Relaxed structures: F-43m BAs(110) on Fddd Ag2SO4(111)

5 cells of BAs(110) on 2 of Ag2SO4(111), with [1-12] along [1-10]; the film is strained by +2.5% and −4.2% in the plane and −0.1% along its normal. The learned potential PET-MAD placed the film on the substrate, for up to three pairs of terminations. DFT then relaxed up to 6 Å on each side of the interface, with the rest of the substrate held and the rest of the film rigid, and the same atoms of each slab alone.

The interface (32 Ag, 70 As, 70 B, 64 O and 16 S atoms), relaxed in r2SCAN+rVV10:
252
Lattice="5.841 0 0 2.8542 13.5786 0 0 0 56" pbc="T T F"
O 5.578 0.967 7.345
O 7.005 7.757 7.345
Ag 1.627 2.108 7.394
Ag 3.054 8.898 7.394
O 3.857 2.684 7.603
O 5.284 9.473 7.603
S 4.5 1.468 8.208
Ag 4.526 4.85 8.242
S 5.927 8.258 8.208
Ag 5.953 11.639 8.242
O 1.039 4.238 8.275
O 2.466 11.027 8.275
O 3.435 0.432 8.351
O 4.862 7.221 8.351
O 2.634 5.598 9.512
O 4.061 12.387 9.512
O 5.037 1.824 9.561
S 1.538 4.608 9.614
O 6.464 8.613 9.561
S 2.965 11.397 9.614
Ag 1.681 1.051 10.022
Ag 3.108 7.841 10.022
O 2.076 3.402 10.329
O 3.503 10.192 10.329
O 6.255 5.173 10.413
O 7.682 11.962 10.413
Ag 4.43 3.867 11.015
Ag 5.856 10.656 11.015
Ag 4.33 0.468 11.45
Ag 5.757 7.258 11.45
O 1.024 1.08 12.301
O 2.451 7.869 12.301
O 3.959 5.957 12.463
O 5.386 12.746 12.463
Ag 1.468 3.375 12.743
Ag 2.895 10.164 12.743
O 3.944 2.416 12.832
O 5.371 9.205 12.832
O 1.616 5.732 13.03
O 3.043 12.521 13.03
S 2.788 6.642 13.064
S 4.215 13.431 13.064
S 4.281 2.783 14.23
S 5.708 9.573 14.23
O 5.453 3.694 14.264
O 6.88 10.483 14.264
O 1.698 0.22 14.462
O 3.125 7.01 14.462
Ag 5.601 6.051 14.551
Ag 7.029 12.84 14.551
O 3.11 3.468 14.83
O 4.537 10.258 14.83
O 4.618 1.556 14.993
O 6.045 8.345 14.993
Ag 1.254 2.192 15.717
Ag 2.681 8.981 15.717
Ag 2.961 5.378 16.241
Ag 4.388 12.167 16.241
O 5.438 6.014 16.965
O 6.865 12.803 16.965
O 1.105 4.101 17.128
O 2.532 10.891 17.128
Ag 4.455 1.519 17.407
Ag 5.882 8.309 17.407
O 1.09 0.56 17.496
O 2.517 7.349 17.496
O 4.603 3.876 17.694
S 5.775 4.786 17.728
O 6.03 10.665 17.694
S 7.202 11.576 17.728
S 1.427 0.928 18.894
O 2.599 1.838 18.928
S 2.854 7.717 18.894
O 4.026 8.627 18.928
O 6.112 5.154 19.126
O 7.539 11.943 19.126
Ag 2.747 4.195 19.215
Ag 4.174 10.984 19.215
O 6.096 1.613 19.495
O 7.524 8.402 19.495
O 3.196 6.491 19.662
O 4.633 13.271 19.669
Ag 5.701 7.098 20.338
Ag 4.183 0.277 20.476
Ag 5.742 3.663 20.926
Ag 7.484 10.373 20.989
O 5.558 9.181 21.394
O 2.7 4.24 21.589
O 3.907 10.956 21.638
O 4.022 2.228 21.699
Ag 3.79 13.434 21.858
O 1.589 2.137 21.953
Ag 3.68 6.243 22.091
S 4.452 9.692 22.25
S 2.818 2.901 22.257
O 3.35 8.712 22.346
O 5.993 4.702 23.111
O 6.024 13.194 23.097
O 5.387 0.56 23.545
O 5.365 6.975 23.649
O 4.994 10.004 23.596
O 2.953 3.067 23.723
O 1.866 6.386 23.675
S 6.353 5.893 23.862
O 7.804 11.792 23.922
S 7.231 13.157 23.922
Ag 4.376 12.075 24.476
Ag 7.413 9.645 24.67
Ag 1.031 2.727 24.831
Ag 3.743 7.837 25.123
O 6.205 5.436 25.36
O 6.74 13.502 25.358
As 4.892 2.482 26.437
B 4.645 0.43 26.542
As 3.098 5.336 26.451
B 6.964 5.91 26.524
As 3.601 13.389 26.548
As 7.084 7.967 26.565
As 5.361 10.624 26.58
B 3.112 3.356 26.754
B 5.216 8.667 26.841
B 3.612 11.459 26.988
B 1.747 0.49 28.247
As 1.89 2.527 28.207
B 5.798 3.178 28.216
As 5.937 5.223 28.223
As 6.496 13.371 28.237
B 4.005 5.861 28.267
As 4.11 7.882 28.311
B 2.217 8.589 28.296
As 2.359 10.61 28.282
B 6.337 11.343 28.31
B 4.633 0.466 29.93
As 4.799 2.507 29.919
B 2.878 3.176 29.941
As 3.011 5.205 29.942
B 6.93 5.874 29.928
As 5.318 10.648 29.949
As 3.567 13.384 29.924
As 7.067 7.914 29.956
B 5.166 8.613 29.965
B 3.415 11.339 29.951
B 1.702 0.457 31.624
As 1.857 2.5 31.624
B 5.778 3.173 31.624
As 5.933 5.215 31.624
B 4.012 5.889 31.624
As 4.167 7.931 31.624
B 2.247 8.604 31.624
As 2.402 10.647 31.624
B 6.322 11.32 31.624
As 6.477 13.363 31.624
B 4.623 0.457 33.312
As 4.778 2.5 33.312
B 2.857 3.173 33.312
As 3.013 5.215 33.312
B 6.933 5.889 33.312
As 7.088 7.931 33.312
B 5.167 8.604 33.312
As 5.322 10.647 33.312
B 3.401 11.32 33.312
As 3.557 13.363 33.312
B 1.702 0.457 35
As 1.857 2.5 35
B 5.778 3.173 35
As 5.933 5.215 35
B 4.012 5.889 35
As 4.167 7.931 35
B 2.247 8.604 35
As 2.402 10.647 35
B 6.322 11.32 35
As 6.477 13.363 35
B 4.623 0.457 36.688
As 4.778 2.5 36.688
B 2.857 3.173 36.688
As 3.013 5.215 36.688
B 6.933 5.889 36.688
As 7.088 7.931 36.688
B 5.167 8.604 36.688
As 5.322 10.647 36.688
B 3.401 11.32 36.688
As 3.557 13.363 36.688
B 1.702 0.457 38.377
As 1.857 2.5 38.376
B 5.778 3.173 38.377
As 5.933 5.215 38.376
B 4.012 5.889 38.377
As 4.167 7.931 38.376
B 2.247 8.604 38.377
As 2.402 10.647 38.376
B 6.322 11.32 38.377
As 6.477 13.363 38.376
B 4.623 0.457 40.065
As 4.778 2.5 40.064
B 2.857 3.173 40.065
As 3.013 5.215 40.064
B 6.933 5.889 40.065
As 7.088 7.931 40.064
B 5.167 8.604 40.065
As 5.322 10.647 40.064
B 3.401 11.32 40.065
As 3.557 13.363 40.064
B 1.702 0.457 41.753
As 1.857 2.5 41.752
B 5.778 3.173 41.753
As 5.933 5.215 41.752
B 4.012 5.889 41.753
As 4.167 7.931 41.752
B 2.247 8.604 41.753
As 2.402 10.647 41.752
B 6.322 11.32 41.753
As 6.477 13.363 41.752
B 4.623 0.457 43.441
As 4.778 2.5 43.441
B 2.857 3.173 43.441
As 3.013 5.215 43.441
B 6.933 5.889 43.441
As 7.088 7.931 43.441
B 5.167 8.604 43.441
As 5.322 10.647 43.441
B 3.401 11.32 43.441
As 3.557 13.363 43.441
B 1.705 0.457 45.112
As 1.863 2.501 45.127
B 5.781 3.173 45.112
As 5.938 5.216 45.127
B 4.015 5.889 45.112
As 4.173 7.932 45.127
B 2.25 8.604 45.112
As 2.407 10.648 45.127
B 6.325 11.32 45.112
As 6.483 13.363 45.127
B 4.623 0.458 46.825
As 4.755 2.483 46.813
B 2.857 3.174 46.825
As 2.99 5.199 46.813
B 6.933 5.89 46.825
As 7.065 7.914 46.813
B 5.167 8.606 46.825
As 5.3 10.63 46.813
B 3.402 11.321 46.825
As 3.534 13.346 46.813
B 1.937 0.604 48.104
B 6.013 3.32 48.104
B 4.247 6.035 48.104
B 2.481 8.751 48.104
B 6.557 11.467 48.104
As 1.922 2.531 48.648
As 5.998 5.247 48.648
As 4.232 7.963 48.648
As 2.467 10.679 48.648
As 6.542 13.394 48.648

The strained slab of F-43m BAs(110) alone (70 As and 70 B atoms), relaxed in r2SCAN+rVV10:
140
Lattice="5.841 0 0 2.8542 13.5786 0 0 0 35.84" pbc="T T F"
As 4.871 2.551 6.803
As 3.105 5.266 6.803
As 7.181 7.982 6.803
As 5.416 10.698 6.803
As 3.65 13.414 6.803
B 4.891 0.627 7.347
B 3.126 3.343 7.347
B 1.36 6.059 7.347
B 5.436 8.775 7.347
B 3.67 11.49 7.347
B 1.726 0.48 8.633
As 1.855 2.503 8.637
B 5.801 3.195 8.633
As 5.931 5.218 8.637
B 4.036 5.911 8.633
As 4.165 7.934 8.637
B 2.27 8.627 8.633
As 2.4 10.65 8.636
B 6.346 11.343 8.633
As 6.475 13.366 8.636
B 4.651 0.482 10.334
As 4.8 2.52 10.316
B 2.885 3.198 10.335
As 3.034 5.237 10.316
B 6.961 5.914 10.335
As 7.109 7.953 10.316
B 5.195 8.63 10.335
As 5.344 10.668 10.316
B 3.43 11.345 10.335
As 3.579 13.383 10.316
B 1.722 0.477 12.009
As 1.877 2.52 12.008
B 5.797 3.193 12.009
As 5.953 5.235 12.008
B 4.032 5.909 12.009
As 4.187 7.951 12.008
B 2.266 8.624 12.009
As 2.421 10.667 12.008
B 6.341 11.34 12.009
As 6.497 13.382 12.008
B 4.642 0.477 13.697
As 4.798 2.52 13.696
B 2.877 3.193 13.697
As 3.032 5.235 13.696
B 6.952 5.909 13.697
As 7.107 7.951 13.696
B 5.186 8.624 13.697
As 5.342 10.667 13.696
B 3.421 11.34 13.697
As 3.576 13.382 13.696
B 1.722 0.477 15.385
As 1.877 2.52 15.385
B 5.797 3.193 15.385
As 5.953 5.235 15.385
B 4.032 5.909 15.385
As 4.187 7.951 15.385
B 2.266 8.624 15.385
As 2.421 10.667 15.385
B 6.341 11.34 15.385
As 6.497 13.382 15.385
B 4.642 0.477 17.073
As 4.798 2.52 17.073
B 2.877 3.193 17.073
As 3.032 5.235 17.073
B 6.952 5.909 17.073
As 7.107 7.951 17.073
B 5.186 8.624 17.073
As 5.342 10.667 17.073
B 3.421 11.34 17.073
As 3.576 13.382 17.073
B 1.722 0.477 18.761
As 1.877 2.52 18.761
B 5.797 3.193 18.761
As 5.953 5.235 18.761
B 4.032 5.909 18.761
As 4.187 7.951 18.761
B 2.266 8.624 18.761
As 2.421 10.667 18.761
B 6.341 11.34 18.761
As 6.497 13.382 18.761
B 4.642 0.477 20.449
As 4.798 2.52 20.449
B 2.877 3.193 20.449
As 3.032 5.235 20.449
B 6.952 5.909 20.449
As 7.107 7.951 20.449
B 5.186 8.624 20.449
As 5.342 10.667 20.449
B 3.421 11.34 20.449
As 3.576 13.382 20.449
B 1.722 0.477 22.137
As 1.877 2.52 22.137
B 5.797 3.193 22.137
As 5.953 5.235 22.137
B 4.032 5.909 22.137
As 4.187 7.951 22.137
B 2.266 8.624 22.137
As 2.421 10.667 22.137
B 6.341 11.34 22.137
As 6.497 13.382 22.137
B 4.642 0.477 23.826
As 4.798 2.52 23.825
B 2.877 3.193 23.826
As 3.032 5.235 23.825
B 6.952 5.909 23.826
As 7.107 7.951 23.825
B 5.186 8.624 23.826
As 5.342 10.667 23.825
B 3.421 11.34 23.826
As 3.576 13.382 23.825
B 1.725 0.477 25.497
As 1.882 2.52 25.512
B 5.8 3.193 25.497
As 5.958 5.236 25.512
B 4.035 5.909 25.497
As 4.192 7.952 25.512
B 2.269 8.624 25.497
As 2.427 10.667 25.512
B 6.345 11.34 25.497
As 6.502 13.383 25.512
B 4.642 0.478 27.21
As 4.775 2.503 27.198
B 2.877 3.194 27.21
As 3.009 5.218 27.198
B 6.952 5.91 27.21
As 7.085 7.934 27.198
B 5.187 8.625 27.21
As 5.319 10.65 27.198
B 3.421 11.341 27.21
As 3.554 13.366 27.198
B 1.957 0.624 28.489
B 6.032 3.34 28.489
B 4.266 6.055 28.489
B 2.501 8.771 28.489
B 6.576 11.487 28.489
As 1.942 2.551 29.032
As 6.017 5.267 29.032
As 4.252 7.983 29.032
As 2.486 10.698 29.032
As 6.562 13.414 29.032
